Relaxed surfaces of TbPdSb2 (P4/nmm)

Miller indices refer to the conventional cell with roughly a = 4.5 Å, c = 9.5 Å. A slab's termination, or an adsorbate's site, needn't be the most stable one. Unless it was free, the lattice is the bulk crystal's, which may come from another functional.

A (001) slab (2 Pd, 4 Sb and 2 Tb atoms), relaxed in RPBE with the first 4 atoms held:
8
Lattice="4.4943 0 0 0 4.4943 0 0 0 22.5929" pbc="T T F"
Sb 3.371 1.124 6.333
Sb 1.124 3.371 6.333
Tb 1.124 1.124 8.899
Sb 3.371 3.371 9.697
Pd 3.371 1.124 11.329
Pd 1.124 3.371 11.329
Sb 1.124 1.124 13.185
Tb 3.371 3.371 13.307

A (001) slab (2 Pd, 4 Sb and 2 Tb atoms), relaxed in RPBE with the first 4 atoms held:
8
Lattice="4.4943 0 0 0 4.4943 0 0 0 22.5929" pbc="T T F"
Tb 3.371 3.371 6.816
Sb 1.124 1.124 6.943
Pd 3.371 1.124 8.817
Pd 1.124 3.371 8.817
Sb 3.371 3.371 10.522
Tb 1.124 1.124 11.083
Sb 3.371 1.124 13.7
Sb 1.124 3.371 13.7

A (001) slab with N added as an adsorbate (1 N, 4 Pd, 8 Sb and 4 Tb atoms), relaxed in RPBE with the first 8 atoms held:
17
Lattice="4.4943 4.4943 0 -4.4943 4.4943 0 0 0 22.5929" pbc="T T F"
Sb -1.124 1.124 6.333
Sb -3.371 3.371 6.333
Sb 1.124 3.371 6.333
Sb -1.124 5.618 6.333
Tb 1.124 1.124 8.899
Tb 1.124 5.618 8.899
Sb -1.124 3.371 9.697
Sb 3.371 3.371 9.697
Pd 3.221 5.618 11.126
Pd -1.193 5.618 11.184
Pd 1.076 3.081 11.486
Pd -3.418 3.66 11.486
Sb 0.981 5.618 12.72
Tb -1.021 2.967 13.514
Tb 3.473 3.774 13.514
Sb -2.906 5.618 13.507
N -0.338 1.124 14.449

A (001) slab with N added as an adsorbate (1 N, 4 Pd, 8 Sb and 4 Tb atoms), relaxed in RPBE with the first 8 atoms held:
17
Lattice="4.4943 4.4943 0 -4.4943 4.4943 0 0 0 22.5929" pbc="T T F"
Sb -1.124 1.124 6.333
Sb -3.371 3.371 6.333
Sb 1.124 3.371 6.333
Sb -1.124 5.618 6.333
Tb 1.124 1.124 8.899
Tb 1.124 5.618 8.899
Sb -1.124 3.371 9.697
Sb 3.371 3.371 9.697
Pd -1.124 1.124 11.181
Pd -1.124 5.618 11.166
Pd -3.371 3.371 11.431
Pd 1.124 3.371 11.431
Sb -3.258 5.618 13.021
Sb 1.011 5.618 13.021
Tb -1.124 3.226 13.478
Tb 3.371 3.515 13.478
N -1.124 1.124 14.156

A (001) slab (4 Pd, 8 Sb and 4 Tb atoms), relaxed in RPBE with the first 8 atoms held:
16
Lattice="4.4943 4.4943 0 -4.4943 4.4943 0 0 0 22.5929" pbc="T T F"
Sb -1.124 1.124 6.333
Sb -3.371 3.371 6.333
Sb 1.124 3.371 6.333
Sb -1.124 5.618 6.333
Tb 1.124 1.124 8.899
Tb 1.124 5.618 8.899
Sb -1.124 3.371 9.697
Sb 3.371 3.371 9.697
Pd -1.047 1.124 11.326
Pd 1.124 3.297 11.327
Pd -3.371 3.445 11.327
Pd -1.195 5.618 11.327
Sb 1.124 5.618 13.147
Sb -3.37 5.618 13.229
Tb -1.123 3.37 13.304
Tb 3.371 3.371 13.304
